Relaxed structures from a DFT study of these cases:
- F in place of one Cu atom in the top plane of the Cu(100) surface
- F in place of one Cu atom 1.8 Å below the Cu(100) surface
- F in place of one Cu atom 3.6 Å below the Cu(100) surface
- F in place of one Cu atom 5.4 Å below the Cu(100) surface

They can include metastable forms, forms that only their symmetry keeps from distorting, and reference structures, such as a clean host or a free molecule. Many lattices were held, and may come from another functional. Learned potentials proposed many of the starting structures, and made any amorphous part.

A slab (62 Cu and 1 F atoms), relaxed in rev-vdW-DF2 with the first 18 atoms held:
63
Lattice="7.6515 0 0 0 7.6515 0 0 0 24.3" pbc="T T F"
Cu 1.275 1.275 5.5
Cu 3.826 1.275 5.5
Cu 6.376 1.275 5.5
Cu 1.275 3.826 5.5
Cu 3.826 3.826 5.5
Cu 6.376 3.826 5.5
Cu 1.275 6.376 5.5
Cu 3.826 6.376 5.5
Cu 6.376 6.376 5.5
Cu 0 0 7.303
Cu 2.55 0 7.303
Cu 5.101 0 7.303
Cu 0 2.55 7.303
Cu 2.55 2.55 7.303
Cu 5.101 2.55 7.303
Cu 0 5.101 7.303
Cu 2.55 5.101 7.303
Cu 5.101 5.101 7.303
Cu 1.274 1.274 9.109
Cu 3.826 1.275 9.107
Cu 6.376 1.277 9.11
Cu 1.276 3.826 9.108
Cu 3.827 3.828 9.11
Cu 6.375 3.826 9.11
Cu 1.276 6.377 9.109
Cu 3.824 6.376 9.11
Cu 6.377 6.374 9.105
Cu 2.548 0.002 10.918
Cu 0.004 2.555 10.921
Cu 2.545 2.555 10.911
Cu 5.098 2.552 10.918
Cu 0.007 5.095 10.916
Cu 2.544 5.097 10.921
Cu 5.103 5.102 10.913
Cu 5.103 7.649 10.914
Cu 7.651 7.648 10.913
Cu 1.267 1.273 12.723
Cu 3.816 1.284 12.711
Cu 6.378 1.277 12.714
Cu 3.827 3.833 12.723
Cu 6.374 3.824 12.726
Cu 1.277 6.376 12.727
Cu 3.822 6.373 12.714
Cu 6.386 6.364 12.719
Cu 1.278 3.822 12.757
Cu 2.563 0.008 14.533
Cu 2.552 2.547 14.525
Cu 5.094 2.535 14.532
Cu 7.618 2.522 14.547
Cu 2.577 5.132 14.548
Cu 5.131 5.13 14.537
Cu 7.638 5.11 14.55
Cu 5.102 7.648 14.468
Cu 7.619 7.618 14.536
Cu 6.374 1.209 16.319
Cu 1.241 1.27 16.256
Cu 3.747 1.356 16.313
Cu 1.278 3.821 16.262
Cu 6.371 3.795 16.254
Cu 3.83 3.86 16.256
Cu 1.3 6.379 16.254
Cu 3.885 6.379 16.32
F 4.96 0.14 17.471

A slab (62 Cu and 1 F atoms), relaxed in rev-vdW-DF2 with the first 18 atoms held:
63
Lattice="7.6515 0 0 0 7.6515 0 0 0 24.3" pbc="T T F"
Cu 1.275 1.275 5.5
Cu 3.826 1.275 5.5
Cu 6.376 1.275 5.5
Cu 1.275 3.826 5.5
Cu 3.826 3.826 5.5
Cu 6.376 3.826 5.5
Cu 1.275 6.376 5.5
Cu 3.826 6.376 5.5
Cu 6.376 6.376 5.5
Cu 0 0 7.303
Cu 2.55 0 7.303
Cu 5.101 0 7.303
Cu 0 2.55 7.303
Cu 2.55 2.55 7.303
Cu 5.101 2.55 7.303
Cu 0 5.101 7.303
Cu 2.55 5.101 7.303
Cu 5.101 5.101 7.303
Cu 1.277 1.277 9.109
Cu 3.826 1.275 9.116
Cu 6.374 1.278 9.109
Cu 1.275 3.826 9.116
Cu 3.826 3.826 9.115
Cu 6.377 3.826 9.116
Cu 1.277 6.374 9.109
Cu 3.826 6.377 9.116
Cu 6.374 6.374 9.109
Cu 0 0 10.907
Cu 2.549 0 10.927
Cu 5.102 0 10.927
Cu 0 2.55 10.927
Cu 2.553 2.553 10.925
Cu 5.098 2.554 10.925
Cu 0 5.102 10.927
Cu 2.553 5.098 10.925
Cu 5.099 5.099 10.925
Cu 1.303 1.303 12.707
Cu 6.347 1.305 12.707
Cu 3.825 3.826 12.748
Cu 1.305 6.347 12.707
Cu 6.348 6.349 12.708
Cu 3.825 1.273 12.753
Cu 1.272 3.826 12.753
Cu 6.379 3.827 12.753
Cu 3.826 6.38 12.752
F 7.65 0.002 14.109
Cu 5.098 0.003 14.565
Cu 2.542 2.543 14.558
Cu 5.106 2.546 14.558
Cu 7.649 2.554 14.565
Cu 0.002 5.099 14.565
Cu 2.545 5.107 14.558
Cu 5.109 5.11 14.558
Cu 2.553 7.65 14.565
Cu 1.263 1.265 16.321
Cu 3.82 1.276 16.301
Cu 6.376 1.277 16.327
Cu 1.275 3.822 16.301
Cu 3.825 3.826 16.295
Cu 6.376 3.833 16.301
Cu 1.275 6.378 16.326
Cu 3.83 6.376 16.301
Cu 6.387 6.389 16.321

A slab (62 Cu and 1 F atoms), relaxed in rev-vdW-DF2 with the first 18 atoms held:
63
Lattice="7.6515 0 0 0 7.6515 0 0 0 24.3" pbc="T T F"
Cu 1.275 1.275 5.5
Cu 3.826 1.275 5.5
Cu 6.376 1.275 5.5
Cu 1.275 3.826 5.5
Cu 3.826 3.826 5.5
Cu 6.376 3.826 5.5
Cu 1.275 6.376 5.5
Cu 3.826 6.376 5.5
Cu 6.376 6.376 5.5
Cu 0 0 7.303
Cu 2.55 0 7.303
Cu 5.101 0 7.303
Cu 0 2.55 7.303
Cu 2.55 2.55 7.303
Cu 5.101 2.55 7.303
Cu 0 5.101 7.303
Cu 2.55 5.101 7.303
Cu 5.101 5.101 7.303
Cu 1.277 1.277 9.107
Cu 3.826 1.276 9.114
Cu 6.374 1.277 9.107
Cu 1.275 3.826 9.114
Cu 3.826 3.826 9.111
Cu 6.376 3.826 9.114
Cu 1.277 6.374 9.107
Cu 3.826 6.376 9.114
Cu 6.374 6.374 9.107
Cu 0 0 10.92
Cu 2.545 0 10.92
Cu 5.107 0 10.92
Cu 0 2.545 10.92
Cu 2.552 2.552 10.922
Cu 5.1 2.552 10.922
Cu 0 5.107 10.92
Cu 2.552 5.1 10.922
Cu 5.1 5.1 10.922
Cu 1.26 1.26 12.734
Cu 3.826 1.268 12.72
Cu 6.392 1.26 12.733
Cu 1.268 3.826 12.72
Cu 3.826 3.826 12.742
Cu 6.384 3.826 12.72
Cu 1.26 6.392 12.733
Cu 3.826 6.384 12.72
Cu 6.392 6.392 12.733
Cu 2.509 0 14.511
Cu 5.143 0.001 14.511
Cu 0 2.509 14.51
Cu 2.539 2.539 14.513
Cu 5.113 2.539 14.512
Cu 0.001 5.143 14.511
Cu 2.539 5.114 14.513
Cu 5.114 5.114 14.512
Cu 3.826 1.266 16.238
Cu 1.266 3.825 16.238
Cu 6.387 3.826 16.238
Cu 3.827 6.387 16.238
Cu 1.316 1.316 16.27
Cu 6.336 1.316 16.27
Cu 3.826 3.827 16.255
Cu 1.317 6.335 16.271
Cu 6.336 6.336 16.27
F 0.003 7.648 17.38

A slab (62 Cu and 1 F atoms), relaxed in rev-vdW-DF2 with the first 18 atoms held:
63
Lattice="7.6515 0 0 0 7.6515 0 0 0 24.3" pbc="T T F"
Cu 1.275 1.275 5.5
Cu 3.826 1.275 5.5
Cu 6.376 1.275 5.5
Cu 1.275 3.826 5.5
Cu 3.826 3.826 5.5
Cu 6.376 3.826 5.5
Cu 1.275 6.376 5.5
Cu 3.826 6.376 5.5
Cu 6.376 6.376 5.5
Cu 0 0 7.303
Cu 2.55 0 7.303
Cu 5.101 0 7.303
Cu 0 2.55 7.303
Cu 2.55 2.55 7.303
Cu 5.101 2.55 7.303
Cu 0 5.101 7.303
Cu 2.55 5.101 7.303
Cu 5.101 5.101 7.303
Cu 1.275 1.275 9.11
Cu 3.825 1.276 9.114
Cu 6.376 1.275 9.113
Cu 1.276 3.825 9.114
Cu 3.829 3.829 9.115
Cu 6.372 3.829 9.114
Cu 1.276 6.376 9.113
Cu 3.829 6.373 9.114
Cu 6.372 6.372 9.113
Cu 5.102 0.002 10.936
Cu 5.101 2.547 10.936
Cu 2.576 2.576 10.908
Cu 7.624 2.576 10.906
Cu 0.002 5.1 10.936
Cu 2.547 5.101 10.936
Cu 5.101 5.101 10.926
Cu 2.577 7.624 10.907
Cu 7.623 7.622 10.904
F 1.27 1.266 12.359
Cu 3.838 1.275 12.749
Cu 6.37 1.275 12.749
Cu 1.275 3.835 12.75
Cu 3.823 3.823 12.74
Cu 6.377 3.822 12.74
Cu 1.275 6.366 12.749
Cu 3.824 6.377 12.74
Cu 6.377 6.377 12.74
Cu 2.554 2.552 14.547
Cu 5.103 2.555 14.546
Cu 7.648 2.553 14.549
Cu 2.556 5.101 14.546
Cu 5.101 5.1 14.548
Cu 7.644 5.101 14.547
Cu 2.554 7.647 14.548
Cu 5.103 7.644 14.546
Cu 7.648 7.646 14.55
Cu 1.277 1.275 16.267
Cu 3.831 1.276 16.293
Cu 6.372 1.275 16.295
Cu 1.277 3.83 16.293
Cu 3.826 3.825 16.308
Cu 6.376 3.824 16.309
Cu 1.276 6.371 16.295
Cu 3.826 6.375 16.31
Cu 6.376 6.374 16.311

A slab (62 Cu and 1 F atoms), relaxed in rev-vdW-DF2 with the first 18 atoms held:
63
Lattice="7.6515 0 0 0 7.6515 0 0 0 24.3" pbc="T T F"
Cu 1.275 1.275 5.5
Cu 3.826 1.275 5.5
Cu 6.376 1.275 5.5
Cu 1.275 3.826 5.5
Cu 3.826 3.826 5.5
Cu 6.376 3.826 5.5
Cu 1.275 6.376 5.5
Cu 3.826 6.376 5.5
Cu 6.376 6.376 5.5
Cu 0 0 7.303
Cu 2.55 0 7.303
Cu 5.101 0 7.303
Cu 0 2.55 7.303
Cu 2.55 2.55 7.303
Cu 5.101 2.55 7.303
Cu 0 5.101 7.303
Cu 2.55 5.101 7.303
Cu 5.101 5.101 7.303
Cu 1.301 1.301 9.09
Cu 3.827 1.271 9.121
Cu 6.352 1.296 9.093
Cu 1.271 3.826 9.122
Cu 3.826 3.827 9.119
Cu 6.381 3.826 9.12
Cu 1.297 6.351 9.094
Cu 3.827 6.381 9.12
Cu 6.355 6.356 9.097
F 0.056 0.044 10.639
Cu 2.562 -0.001 10.934
Cu 5.104 0 10.93
Cu 2.551 2.551 10.927
Cu 5.103 2.55 10.926
Cu 7.65 2.557 10.933
Cu 0 5.1 10.931
Cu 2.55 5.103 10.927
Cu 5.104 5.104 10.926
Cu 1.283 1.281 12.743
Cu 3.829 1.275 12.729
Cu 6.374 1.279 12.741
Cu 1.275 3.826 12.729
Cu 3.828 3.827 12.726
Cu 6.379 3.827 12.729
Cu 1.281 6.372 12.74
Cu 3.829 6.378 12.729
Cu 6.376 6.374 12.737
Cu 0.002 0 14.533
Cu 2.55 0 14.537
Cu 5.107 0 14.537
Cu 0.002 2.548 14.537
Cu 2.557 2.556 14.542
Cu 5.099 2.556 14.542
Cu 0.002 5.105 14.537
Cu 2.557 5.097 14.542
Cu 5.099 5.097 14.542
Cu 1.279 1.277 16.295
Cu 3.828 1.276 16.287
Cu 6.377 1.277 16.296
Cu 1.277 3.826 16.287
Cu 3.827 3.826 16.304
Cu 6.378 3.826 16.288
Cu 1.279 6.375 16.296
Cu 3.828 6.376 16.288
Cu 6.378 6.375 16.296
